Relaxed structures: P63/m Nb3Te4(10-10) on P6/mmm TaB2(10-12)

3 cells of Nb3Te4(10-10) on 6 of TaB2(10-12), with [1-213] along [2-20-1]; the film is strained by +2.7% and −3.9% in the plane and +0.2% along its normal. The learned potential PET-MAD placed the film on the substrate, for up to three pairs of terminations. DFT then relaxed up to 6 Å on each side of the interface, with the rest of the substrate held and the rest of the film rigid, and the same atoms of each slab alone.

The interface (96 B, 36 Nb, 48 Ta and 48 Te atoms), relaxed in r2SCAN+rVV10:
228
Lattice="9.2459 6.2812 0 -9.2459 6.2812 0 0 0 43.2" pbc="T T F"
B -6.161 4.449 7.014
B -3.079 4.449 7.014
B 0.002 4.449 7.014
B 3.084 4.449 7.014
B 6.166 4.449 7.014
B 0.002 10.73 7.014
B -7.703 5.237 7.267
B -4.621 5.237 7.267
B -1.539 5.237 7.267
B 1.543 5.237 7.267
B 4.625 5.237 7.267
B 7.707 5.237 7.267
Ta -1.54 2.974 7.843
Ta 1.542 2.974 7.843
Ta -4.622 9.255 7.843
Ta -1.54 9.255 7.843
Ta 1.542 9.255 7.843
Ta 4.624 9.255 7.843
B -7.704 6.805 8.067
B -4.622 6.805 8.067
B -1.54 6.805 8.067
B 1.542 6.805 8.067
B 4.624 6.805 8.067
B 7.706 6.805 8.067
B 0.001 1.267 8.52
B -6.163 7.548 8.52
B -3.081 7.548 8.52
B 0.001 7.548 8.52
B 3.083 7.548 8.52
B 6.165 7.548 8.52
Ta -6.163 5.211 9.199
Ta -3.081 5.211 9.199
Ta 0.001 5.211 9.199
Ta 3.083 5.211 9.199
Ta 6.165 5.211 9.199
Ta 0.001 11.492 9.199
B -3.082 2.789 9.628
B 0 2.789 9.628
B 3.082 2.789 9.628
B -3.082 9.07 9.628
B 0 9.07 9.628
B 3.082 9.07 9.628
B -4.623 3.577 10.091
B -1.541 3.577 10.091
B 1.541 3.577 10.091
B 4.623 3.577 10.091
B -1.541 9.858 10.091
B 1.541 9.858 10.091
Ta -1.54 1.198 10.525
Ta 1.542 1.198 10.525
Ta -4.622 7.479 10.525
Ta -1.54 7.479 10.525
Ta 1.542 7.479 10.525
Ta 4.624 7.479 10.525
B -4.623 5.116 11.026
B -1.541 5.116 11.026
B 1.541 5.116 11.026
B 4.623 5.116 11.026
B -1.541 11.397 11.026
B 1.541 11.397 11.026
B -6.164 5.878 11.484
B -3.082 5.878 11.484
B 0 5.878 11.484
B 3.082 5.878 11.484
B 6.164 5.878 11.484
B 0 12.159 11.484
Ta -3.082 3.489 11.938
Ta 0 3.489 11.938
Ta 3.082 3.489 11.938
Ta -3.082 9.771 11.938
Ta 0 9.771 11.938
Ta 3.082 9.771 11.938
B -0.004 1.106 12.415
B -6.16 7.388 12.415
B -3.078 7.387 12.412
B 0.002 7.391 12.411
B 3.084 7.388 12.414
B 6.161 7.389 12.408
B -1.544 1.857 12.875
B 1.546 1.862 12.868
B -4.619 8.142 12.889
B -1.542 8.141 12.875
B 1.544 8.139 12.883
B 4.625 8.143 12.869
Ta -7.709 5.749 13.341
Ta -4.619 5.75 13.356
Ta 7.699 5.743 13.357
Ta -1.542 5.757 13.35
Ta 1.547 5.758 13.355
Ta 4.623 5.755 13.353
B -4.619 3.373 13.838
B -1.54 3.387 13.812
B 1.548 3.385 13.809
B 4.624 3.389 13.837
B -1.551 9.655 13.843
B 1.536 9.662 13.828
B -3.074 4.138 14.286
B 0.004 4.137 14.276
B 3.096 4.142 14.303
B -3.092 10.418 14.314
B -0.015 10.413 14.289
B 3.084 10.417 14.283
Ta 0.002 1.744 14.708
Ta -3.09 8.03 14.741
Ta -0.007 8.036 14.728
Ta 3.085 8.032 14.726
Ta 6.167 8.031 14.724
Ta -6.165 8.05 14.751
B -6.171 5.664 15.192
B -3.07 5.667 15.242
B 0.003 5.681 15.227
B 3.091 5.68 15.25
B 6.159 5.672 15.247
B -0.016 11.952 15.212
B -7.723 6.44 15.655
B -4.615 6.421 15.704
B -1.537 6.442 15.7
B 4.63 6.439 15.68
B 1.546 6.453 15.677
B 7.71 6.452 15.69
Ta -4.629 4.04 16.106
Ta -1.524 4.041 16.051
Ta 1.531 4.054 16.073
Ta -1.535 10.335 16.127
Ta 1.522 10.343 16.09
Ta 4.63 4.032 16.163
B 1.548 1.724 16.68
B -4.612 7.976 16.686
B -1.532 1.816 16.818
B 1.538 8.104 16.818
B -3.066 2.5 17.028
B -1.533 8.093 17.009
B 0.049 2.503 17.091
B -3.099 8.748 17.102
B 0.002 8.79 17.059
B 3.069 8.814 17.053
B 3.074 2.464 17.159
B 4.618 8.214 17.176
Ta -0.009 0.185 17.405
Ta -6.188 6.416 17.361
Ta 0.043 6.436 17.44
Ta 3.056 6.48 17.433
Ta 6.151 6.495 17.399
Ta -3.025 6.37 17.488
Nb 1.947 3.981 18.871
Nb -4.654 8.499 19.046
Te 4.65 5.082 19.374
Te 0.097 1.958 19.712
Te -2.988 4.516 19.748
Nb -1.46 6.777 19.745
Te -6.191 6.285 20.023
Te 1.393 6.654 19.991
Te -2.233 9.185 20.712
Nb -0.244 4.436 20.863
Nb 2.456 2.452 21.176
Nb -3.818 6.855 21.246
Te -2.002 2.694 22.77
Te -5.123 4.755 22.83
Te -8.233 6.853 22.827
Te -1.552 6.255 23.02
Te 1.435 4.215 23.171
Te 3.775 7.51 23.244
Te 6.837 5.436 23.303
Te -4.849 8.432 23.304
Te 0.658 9.578 23.254
Nb -2.041 9.026 23.777
Nb 4.202 4.88 23.884
Nb 1.137 6.947 23.865
Nb -0.824 1.166 24.781
Nb -3.906 3.259 24.781
Nb -6.988 5.353 24.781
Nb 2.067 1.975 24.958
Nb -1.016 4.068 24.958
Nb -4.098 6.162 24.958
Nb 6.324 4.604 25.92
Nb 3.242 6.697 25.92
Nb 0.16 8.791 25.92
Te 3.636 4.019 26.413
Te 0.554 6.113 26.413
Te -2.528 8.207 26.413
Te 6.03 7.354 26.462
Te 2.948 9.448 26.462
Te -0.134 11.542 26.462
Te 0.2 2.575 26.972
Te -2.883 4.669 26.972
Te -5.964 6.763 26.972
Nb 7.941 6.812 28.601
Nb 4.859 8.905 28.601
Nb 1.777 10.999 28.601
Te 6.347 4.555 28.958
Te 3.265 6.649 28.958
Te 0.183 8.743 28.958
Te -2.027 2.764 30.114
Te -5.109 4.858 30.114
Te -8.191 6.952 30.114
Nb 5.626 6.794 30.466
Nb 2.544 8.887 30.466
Nb -0.538 10.981 30.466
Te 4.169 4.864 32.221
Te 1.087 6.958 32.221
Te -1.995 9.052 32.221
Te 0.749 3.433 32.473
Te -2.333 5.527 32.473
Te -5.415 7.62 32.473
Te 7.589 6.324 32.603
Te 4.507 8.417 32.603
Te 1.425 10.511 32.603
Nb -1.954 2.811 33.072
Nb -5.035 4.904 33.072
Nb -8.117 6.998 33.072
Nb 2.264 5.396 34.201
Nb -0.818 7.49 34.201
Nb -3.9 9.584 34.201
Nb 5.263 6.293 34.336
Nb 2.181 8.386 34.336
Nb -0.901 10.48 34.336
Nb 0.282 2.684 35.031
Nb -2.8 4.778 35.031
Nb -5.882 6.872 35.031
Te -2.367 2.137 35.785
Te -5.449 4.231 35.785
Te -8.531 6.325 35.785
Te 2.963 3.22 35.983
Te -0.119 5.314 35.983
Te -3.201 7.408 35.983
Te 6.446 4.731 36.29
Te 3.364 6.825 36.29
Te 0.282 8.919 36.29

The strained slab of P63/m Nb3Te4(10-10) alone (36 Nb and 48 Te atoms), relaxed in r2SCAN+rVV10:
84
Lattice="9.2459 6.2812 0 -9.2459 6.2812 0 0 0 30.24" pbc="T T F"
Te 4.777 5.573 6.484
Te 0.392 2.745 6.669
Te -2.809 4.586 6.669
Nb -1.088 6.647 6.753
Te -5.351 7.476 6.82
Nb 2.231 4.715 7.053
Te -1.72 9.009 7.993
Nb 4.8 3.478 8.175
Te 1.222 6.891 8.246
Nb -3.189 6.703 8.423
Nb -0.614 4.708 8.468
Nb 2.378 2.718 8.666
Te -2.059 2.635 10.106
Te -5.11 4.733 10.089
Te -8.261 6.802 10.127
Te 6.737 5.328 10.583
Te 3.787 7.43 10.648
Te -4.734 8.285 10.587
Te 1.297 4.158 10.727
Te -1.684 6.219 10.7
Te 0.711 9.589 10.68
Nb 4.064 4.745 11.146
Nb 1.1 6.92 11.19
Nb -1.946 8.964 11.15
Nb -0.851 1.103 12.125
Nb -3.933 3.196 12.125
Nb -7.015 5.29 12.125
Nb 2.04 1.911 12.302
Nb -1.042 4.005 12.302
Nb -4.124 6.099 12.302
Nb 6.297 4.54 13.264
Nb 3.215 6.634 13.264
Nb 0.133 8.728 13.264
Te 3.609 3.956 13.757
Te 0.527 6.05 13.757
Te 6.004 7.291 13.806
Te -2.555 8.143 13.757
Te 2.922 9.385 13.806
Te -0.16 11.479 13.806
Te 0.173 2.512 14.316
Te -2.909 4.606 14.316
Te -5.991 6.7 14.316
Nb 7.914 6.748 15.945
Nb 4.832 8.842 15.945
Nb 1.75 10.936 15.945
Te 6.321 4.492 16.302
Te 3.239 6.586 16.302
Te 0.157 8.68 16.302
Te -2.054 2.701 17.457
Te -5.136 4.795 17.457
Te -8.218 6.888 17.457
Nb 5.6 6.731 17.809
Nb 2.518 8.824 17.809
Nb -0.564 10.918 17.809
Te 4.142 4.801 19.565
Te 1.06 6.895 19.565
Te -2.022 8.989 19.565
Te 0.723 3.37 19.816
Te -2.359 5.463 19.816
Te -5.441 7.557 19.816
Te 7.562 6.26 19.947
Te 4.48 8.354 19.947
Te 1.398 10.448 19.947
Nb -1.98 2.747 20.416
Nb -5.062 4.841 20.416
Nb -8.144 6.935 20.416
Nb 2.237 5.333 21.545
Nb -0.845 7.427 21.545
Nb -3.927 9.521 21.545
Nb 5.236 6.229 21.679
Nb 2.154 8.323 21.679
Nb -0.928 10.417 21.679
Nb 0.255 2.621 22.375
Nb -2.826 4.715 22.375
Nb -5.908 6.809 22.375
Te -2.394 2.074 23.128
Te -5.476 4.168 23.128
Te -8.557 6.261 23.128
Te 2.937 3.157 23.327
Te -0.145 5.251 23.327
Te -3.228 7.345 23.327
Te 6.42 4.668 23.633
Te 3.338 6.762 23.633
Te 0.256 8.855 23.633

The interface (96 B, 36 Nb, 48 Ta and 48 Te atoms), relaxed in r2SCAN+rVV10:
228
Lattice="9.2459 6.2812 0 -9.2459 6.2812 0 0 0 43.2" pbc="T T F"
Ta -0.002 0.583 7.058
Ta -6.166 6.864 7.058
Ta -3.084 6.864 7.058
Ta -0.002 6.864 7.058
Ta 3.08 6.864 7.058
Ta 6.162 6.864 7.058
B -6.163 4.513 7.404
B -3.081 4.513 7.404
B 0.001 4.513 7.404
B 3.083 4.513 7.404
B 6.165 4.513 7.404
B 0.001 10.794 7.404
B -4.622 5.202 7.567
B -1.54 5.202 7.567
B 1.541 5.202 7.567
B 4.624 5.202 7.567
B -1.54 11.483 7.567
B 1.541 11.483 7.567
Ta -1.54 2.939 8.331
Ta 1.542 2.939 8.331
Ta -4.622 9.221 8.331
Ta -1.54 9.221 8.331
Ta 1.542 9.221 8.331
Ta 4.624 9.221 8.331
B -7.705 6.803 8.77
B -4.623 6.803 8.77
B -1.541 6.803 8.77
B 1.541 6.803 8.77
B 4.623 6.803 8.77
B 7.705 6.803 8.77
B 0 1.305 9.219
B -6.164 7.587 9.219
B -3.082 7.587 9.219
B 0 7.587 9.219
B 3.082 7.587 9.219
B 6.164 7.587 9.219
Ta -6.163 5.213 9.702
Ta -3.081 5.213 9.702
Ta 0.001 5.213 9.702
Ta 3.083 5.213 9.702
Ta 6.165 5.213 9.702
Ta 0.001 11.495 9.702
B -3.082 2.84 10.162
B 0 2.84 10.162
B 3.082 2.84 10.162
B -3.082 9.121 10.162
B 0 9.121 10.162
B 3.082 9.121 10.162
B -4.623 3.607 10.618
B -1.541 3.607 10.618
B 1.541 3.607 10.618
B 4.623 3.607 10.618
B -1.541 9.889 10.618
B 1.541 9.889 10.618
Ta -1.54 1.223 11.072
Ta 1.542 1.223 11.072
Ta -4.622 7.504 11.072
Ta -1.54 7.504 11.072
Ta 1.542 7.504 11.072
Ta 4.624 7.504 11.072
B -4.623 5.125 11.552
B -1.541 5.125 11.552
B 1.541 5.125 11.552
B 4.623 5.125 11.552
B -1.541 11.406 11.552
B 1.541 11.406 11.552
B -6.164 5.874 12.019
B -3.082 5.874 12.019
B 0 5.874 12.019
B 3.082 5.874 12.019
B 6.164 5.874 12.019
B 0 12.155 12.019
Ta -3.082 3.497 12.497
Ta 0.004 3.489 12.496
Ta 3.086 3.501 12.501
Ta -3.093 9.774 12.506
Ta 0 9.77 12.506
Ta 3.082 9.763 12.507
B 0.002 1.107 12.955
B -6.164 7.396 12.951
B -3.085 7.391 12.951
B -0.001 7.388 12.95
B 3.086 7.386 12.966
B 6.166 7.387 12.967
B -1.545 1.88 13.414
B 1.549 1.882 13.413
B -4.623 8.165 13.407
B -1.544 8.165 13.407
B 1.544 8.158 13.413
B 4.626 8.156 13.421
Ta -7.704 5.774 13.869
Ta -4.628 5.776 13.863
Ta -1.544 5.776 13.867
Ta 1.546 5.769 13.877
Ta 4.627 5.769 13.891
Ta 7.704 5.773 13.885
B -4.618 3.399 14.359
B -1.542 3.412 14.358
B 1.544 3.41 14.376
B 4.621 3.407 14.375
B -1.542 9.683 14.383
B 1.539 9.679 14.367
B -3.09 4.18 14.835
B 0.006 4.187 14.833
B 3.081 4.182 14.845
B 3.087 10.436 14.835
B -3.078 10.468 14.85
B -0.002 10.451 14.839
Ta 0.002 8.036 15.23
Ta -3.081 8.061 15.245
Ta -0.014 1.776 15.266
Ta -6.159 8.048 15.27
Ta 3.083 8.048 15.26
Ta 6.17 8.046 15.309
B -6.146 5.694 15.754
B -3.062 5.713 15.868
B 0.005 5.714 15.899
B 3.081 5.705 15.932
B 6.165 5.697 15.912
B -0.017 11.968 15.855
B -7.721 6.407 16.246
B -4.574 6.45 16.311
B 4.622 6.447 16.322
B 7.708 6.438 16.323
B -1.533 6.471 16.331
B 1.539 6.454 16.349
Ta -4.635 4.047 16.608
Ta 1.555 4.032 16.59
Ta 4.636 4.008 16.597
Ta -1.552 4.065 16.568
Ta -1.529 10.287 16.634
Ta 1.528 10.308 16.591
B -1.517 1.724 17.137
B 1.525 1.666 17.091
B -4.605 7.992 17.244
B -1.538 8.009 17.21
B 1.527 8 17.218
B 4.608 7.998 17.17
B -3.076 8.786 17.483
B 0.015 8.755 17.458
B -3.064 2.479 17.571
B 0.011 2.451 17.551
B 3.052 2.476 17.559
B 3.087 8.696 17.595
Nb -6.171 6.418 18.014
Nb -1.379 3.228 19.222
Nb 1.441 1.935 19.362
Te 3.435 10.194 19.416
Te 0.031 12.041 19.507
Te 6.014 7.482 19.757
Te -2.33 5.612 20.423
Te -5.31 7.905 20.575
Te 0.74 3.951 20.924
Nb -7.077 5.898 21.212
Nb -0.787 1.531 21.287
Nb -3.675 3.424 21.267
Te 6.957 5.736 22.726
Te 3.848 7.835 22.72
Te 0.801 9.978 22.693
Te 3.531 4.291 23.245
Te -5.015 5.149 23.155
Te -2.631 8.496 23.228
Te 1.156 1.026 23.321
Te 0.416 6.471 23.284
Te -1.925 3.075 23.354
Nb -2.239 5.834 23.749
Nb -5.284 7.895 23.742
Nb 0.835 3.801 23.797
Nb 5.09 6.323 24.725
Nb 2.008 8.417 24.725
Nb -1.074 10.511 24.725
Nb 7.981 7.132 24.902
Nb 4.899 9.226 24.902
Nb 1.817 11.32 24.902
Nb 2.993 3.48 25.864
Nb -0.09 5.574 25.864
Nb -3.172 7.667 25.864
Te 0.304 2.895 26.357
Te 5.781 4.137 26.407
Te -2.778 4.989 26.357
Te 2.699 6.231 26.407
Te -5.86 7.083 26.357
Te -0.383 8.324 26.407
Te 6.114 7.733 26.916
Te 3.032 9.827 26.916
Te -0.05 11.92 26.916
Nb 4.609 5.688 28.546
Nb 1.527 7.782 28.546
Nb -1.555 9.875 28.546
Te 3.016 3.432 28.902
Te -0.066 5.525 28.902
Te -3.148 7.619 28.902
Te 6.969 5.828 30.058
Te 3.888 7.922 30.058
Te 0.806 10.015 30.058
Nb 2.295 5.67 30.41
Nb -0.787 7.764 30.41
Nb -3.869 9.857 30.41
Te 0.838 3.74 32.165
Te -2.244 5.834 32.165
Te -5.326 7.928 32.165
Te -2.582 2.309 32.417
Te -5.664 4.403 32.417
Te -8.746 6.496 32.417
Te 4.258 5.2 32.547
Te 1.176 7.294 32.547
Te -1.906 9.387 32.547
Nb 7.043 5.874 33.016
Nb 3.961 7.968 33.016
Nb 0.879 10.062 33.016
Nb 2.015 2.179 34.145
Nb -1.067 4.273 34.145
Nb -4.149 6.366 34.145
Nb 1.932 5.169 34.28
Nb -1.15 7.262 34.28
Nb -4.232 9.356 34.28
Nb 6.197 7.842 34.975
Nb 3.115 9.935 34.975
Nb 0.033 12.029 34.975
Te 6.63 5.201 35.729
Te 3.548 7.295 35.729
Te 0.466 9.388 35.729
Te -0.368 2.097 35.928
Te -3.45 4.19 35.928
Te -6.532 6.284 35.928
Te 3.115 3.607 36.234
Te 0.033 5.701 36.234
Te -3.049 7.795 36.234

The interface (96 B, 36 Nb, 48 Ta and 48 Te atoms), relaxed in r2SCAN+rVV10:
228
Lattice="9.2459 6.2812 0 -9.2459 6.2812 0 0 0 43.2" pbc="T T F"
B -6.161 4.449 7.029
B -3.079 4.449 7.029
B 0.002 4.449 7.029
B 3.084 4.449 7.029
B 6.166 4.449 7.029
B 0.002 10.73 7.029
B -7.703 5.237 7.282
B -4.621 5.237 7.282
B -1.539 5.237 7.282
B 1.543 5.237 7.282
B 4.625 5.237 7.282
B 7.707 5.237 7.282
Ta -1.54 2.974 7.858
Ta 1.542 2.974 7.858
Ta -4.622 9.255 7.858
Ta -1.54 9.255 7.858
Ta 1.542 9.255 7.858
Ta 4.624 9.255 7.858
B -7.704 6.805 8.082
B -4.622 6.805 8.082
B -1.54 6.805 8.082
B 1.542 6.805 8.082
B 4.624 6.805 8.082
B 7.706 6.805 8.082
B 0.001 1.267 8.535
B -6.163 7.548 8.535
B -3.081 7.548 8.535
B 0.001 7.548 8.535
B 3.083 7.548 8.535
B 6.165 7.548 8.535
Ta -6.163 5.211 9.214
Ta -3.081 5.211 9.214
Ta 0.001 5.211 9.214
Ta 3.083 5.211 9.214
Ta 6.165 5.211 9.214
Ta 0.001 11.492 9.214
B -3.082 2.789 9.644
B 0 2.789 9.644
B 3.082 2.789 9.644
B -3.082 9.07 9.644
B 0 9.07 9.644
B 3.082 9.07 9.644
B -4.623 3.577 10.107
B -1.541 3.577 10.107
B 1.541 3.577 10.107
B 4.623 3.577 10.107
B -1.541 9.858 10.107
B 1.541 9.858 10.107
Ta -1.54 1.198 10.54
Ta 1.542 1.198 10.54
Ta -4.622 7.479 10.54
Ta -1.54 7.479 10.54
Ta 1.542 7.479 10.54
Ta 4.624 7.479 10.54
B -4.623 5.116 11.041
B -1.541 5.116 11.041
B 1.541 5.116 11.041
B 4.623 5.116 11.041
B -1.541 11.397 11.041
B 1.541 11.397 11.041
B -6.164 5.878 11.5
B -3.082 5.878 11.5
B 0 5.878 11.5
B 3.082 5.878 11.5
B 6.164 5.878 11.5
B 0 12.159 11.5
Ta -3.082 3.489 11.953
Ta 0 3.489 11.953
Ta 3.082 3.489 11.953
Ta -3.082 9.771 11.953
Ta 0 9.771 11.953
Ta 3.082 9.771 11.953
B 0.001 1.105 12.417
B -6.162 7.389 12.414
B -3.076 7.388 12.423
B 0 7.388 12.422
B 3.076 7.385 12.422
B 6.162 7.389 12.417
B -1.546 1.863 12.874
B 1.543 1.867 12.874
B -4.62 8.149 12.875
B -1.536 8.147 12.88
B 1.534 8.149 12.879
B 4.617 8.146 12.878
Ta -7.7 5.756 13.37
Ta -4.615 5.75 13.363
Ta -1.54 5.754 13.371
Ta 1.542 5.753 13.362
Ta 4.618 5.75 13.376
Ta 7.706 5.764 13.357
B -4.622 3.393 13.836
B -1.544 3.396 13.839
B 1.542 3.396 13.837
B 4.621 3.395 13.835
B -1.541 9.681 13.84
B 1.542 9.676 13.841
B -3.083 4.151 14.308
B 0.002 4.154 14.312
B 3.079 4.152 14.312
B -3.092 10.438 14.301
B 0.003 10.435 14.304
B 3.088 10.432 14.308
Ta -0.003 1.754 14.711
Ta -6.161 8.043 14.714
Ta -3.078 8.035 14.709
Ta -0.003 8.048 14.734
Ta 3.079 8.035 14.72
Ta 6.155 8.035 14.717
B -6.156 5.688 15.246
B -3.073 5.688 15.291
B 0 5.696 15.264
B 3.072 5.683 15.287
B 6.15 5.69 15.274
B -0.007 11.973 15.268
B 4.606 6.45 15.726
B 7.686 6.449 15.706
B -7.713 6.452 15.718
B -4.596 6.453 15.695
B -1.544 6.459 15.731
B 1.544 6.463 15.713
Ta -4.611 4.037 16.129
Ta -1.539 4.048 16.09
Ta 1.534 4.056 16.12
Ta 4.621 4.057 16.121
Ta -1.55 10.349 16.072
Ta 1.548 10.344 16.098
B -1.558 1.745 16.695
B 1.527 1.776 16.714
B 4.611 8.036 16.705
B -4.627 8.071 16.707
B -1.534 8.121 16.815
B 1.545 8.101 16.834
B -3.087 2.449 16.998
B -0.018 2.469 17.008
B 3.076 2.459 16.986
B -3.085 8.807 16.985
B 3.086 8.757 17.005
B 0.003 8.806 17.05
Ta -6.147 6.483 17.412
Ta -0.043 0.207 17.505
Ta 0.027 6.532 17.453
Ta 6.112 6.451 17.517
Ta -3.093 6.578 17.548
Ta 3.046 6.439 17.558
Te -4.401 4.785 19.327
Te 2.13 4.15 19.613
Te -1.299 2.652 19.657
Te 7.618 5.208 19.708
Te -7.508 6.801 19.742
Te 4.522 7.534 19.848
Te -3.843 8.338 19.833
Te -0.967 6.156 19.967
Te 1.559 9.554 19.99
Nb 4.782 4.826 20.223
Nb 1.792 6.852 20.422
Nb -1.032 8.886 20.533
Nb -3.256 3.304 21.501
Nb -6.099 5.274 21.516
Nb -0.094 1.205 21.649
Nb -3.372 6.162 21.636
Nb 2.859 2.044 21.694
Nb -0.096 4.026 21.675
Nb 4.047 6.66 22.434
Nb -2.04 10.852 22.488
Nb 0.924 8.744 22.597
Te 4.503 4.017 22.869
Te 1.407 6.063 23.057
Te 6.771 7.325 23.115
Te -1.739 8.169 23.097
Te 0.677 11.503 23.142
Te 3.718 9.374 23.156
Te -2.066 4.646 23.606
Te 1.055 2.578 23.737
Te -5.171 6.754 23.663
Nb -0.503 0.518 25.252
Nb -3.585 2.612 25.252
Nb -6.667 4.706 25.252
Te 4.067 6.637 25.608
Te 0.985 8.731 25.608
Te -2.097 10.825 25.608
Te -1.225 2.752 26.764
Te -4.307 4.846 26.764
Te -7.389 6.94 26.764
Nb 6.428 6.782 27.116
Nb 3.346 8.875 27.116
Nb 0.264 10.969 27.116
Te 4.925 4.734 28.754
Te 1.843 6.828 28.754
Te -1.239 8.922 28.754
Te 1.49 3.29 29.311
Te -1.592 5.384 29.311
Te 8.338 6.238 29.255
Te -4.674 7.478 29.311
Te 5.256 8.331 29.255
Te 2.174 10.425 29.255
Nb -1.199 2.704 29.805
Nb -4.281 4.798 29.805
Nb -7.363 6.891 29.805
Nb 3.059 5.341 30.766
Nb -0.022 7.435 30.766
Nb -3.104 9.529 30.766
Nb 5.95 6.15 30.943
Nb 2.868 8.244 30.943
Nb -0.214 10.338 30.943
Nb 0.967 2.474 31.907
Nb -2.115 4.567 31.907
Nb -5.197 6.661 31.907
Te -1.71 1.885 32.414
Te 3.753 3.144 32.445
Te -4.792 3.979 32.414
Te 0.671 5.238 32.445
Te -7.874 6.072 32.414
Te -2.411 7.332 32.445
Te 4.088 6.73 32.948
Te 1.006 8.824 32.948
Te -2.076 10.918 32.948
Nb 2.587 4.705 34.611
Nb -0.495 6.798 34.611
Nb -3.577 8.892 34.611
Te 0.964 2.383 35.015
Te -2.118 4.476 35.015
Te -5.2 6.57 35.015
Te 4.967 4.882 36.192
Te 1.885 6.976 36.192
Te -1.197 9.07 36.192
Nb 3.44 2.692 36.254
Nb 0.358 4.786 36.254
Nb -2.724 6.879 36.254

The strained slab of P63/m Nb3Te4(10-10) alone (36 Nb and 48 Te atoms), relaxed in r2SCAN+rVV10:
84
Lattice="9.2459 6.2812 0 -9.2459 6.2812 0 0 0 30.24" pbc="T T F"
Te -1.297 2.635 6.675
Te -4.38 4.729 6.674
Te -7.461 6.823 6.675
Te 2.168 4.122 7.044
Te -0.914 6.216 7.044
Te -3.997 8.309 7.043
Te 7.513 5.222 7.222
Te 4.431 7.315 7.223
Te 1.349 9.409 7.223
Nb 4.862 4.671 7.937
Nb 1.78 6.766 7.937
Nb -1.303 8.859 7.937
Nb -0.129 1.068 8.645
Nb -3.211 3.162 8.645
Nb -6.293 5.255 8.645
Nb 2.878 1.955 8.797
Nb -0.203 4.049 8.798
Nb -3.287 6.143 8.797
Nb 3.983 6.598 9.925
Nb 0.9 8.691 9.924
Nb -2.181 10.786 9.925
Te 6.782 7.289 10.373
Te 3.7 9.383 10.373
Te 0.618 11.476 10.373
Te 4.383 3.902 10.515
Te 1.301 5.995 10.515
Te -1.781 8.089 10.515
Te 0.964 2.475 10.781
Te -2.118 4.57 10.781
Te -5.2 6.663 10.781
Nb -0.486 0.561 12.527
Nb -3.568 2.655 12.527
Nb -6.65 4.749 12.527
Te 4.084 6.68 12.884
Te 1.002 8.774 12.884
Te -2.08 10.867 12.884
Te -1.208 2.795 14.039
Te -4.29 4.889 14.039
Te -7.372 6.982 14.039
Nb 6.446 6.824 14.391
Nb 3.364 8.918 14.391
Nb 0.282 11.012 14.391
Te 4.942 4.777 16.029
Te 1.86 6.871 16.029
Te -1.222 8.965 16.029
Te 8.355 6.281 16.531
Te 5.273 8.374 16.531
Te 2.191 10.468 16.531
Te 1.507 3.333 16.587
Te -1.575 5.427 16.587
Te -4.657 7.521 16.587
Nb -1.182 2.747 17.081
Nb -4.264 4.84 17.081
Nb -7.346 6.934 17.081
Nb 3.077 5.384 18.042
Nb -0.005 7.478 18.042
Nb -3.087 9.572 18.042
Nb 5.968 6.193 18.219
Nb 2.886 8.287 18.219
Nb -0.196 10.38 18.219
Nb 0.985 2.516 19.182
Nb -2.098 4.61 19.182
Nb -5.179 6.704 19.182
Te -1.693 1.928 19.689
Te 3.77 3.187 19.721
Te -4.775 4.021 19.689
Te 0.688 5.281 19.721
Te -7.857 6.115 19.689
Te -2.394 7.375 19.721
Te 4.105 6.773 20.223
Te 1.023 8.867 20.223
Te -2.059 10.961 20.223
Nb 2.605 4.747 21.886
Nb -0.477 6.841 21.886
Nb -3.559 8.935 21.886
Te 0.981 2.426 22.291
Te -2.101 4.519 22.291
Te -5.183 6.613 22.291
Nb 3.458 2.735 23.529
Nb 0.376 4.829 23.529
Te 4.984 4.925 23.468
Nb -2.706 6.922 23.529
Te 1.902 7.019 23.468
Te -1.18 9.113 23.468
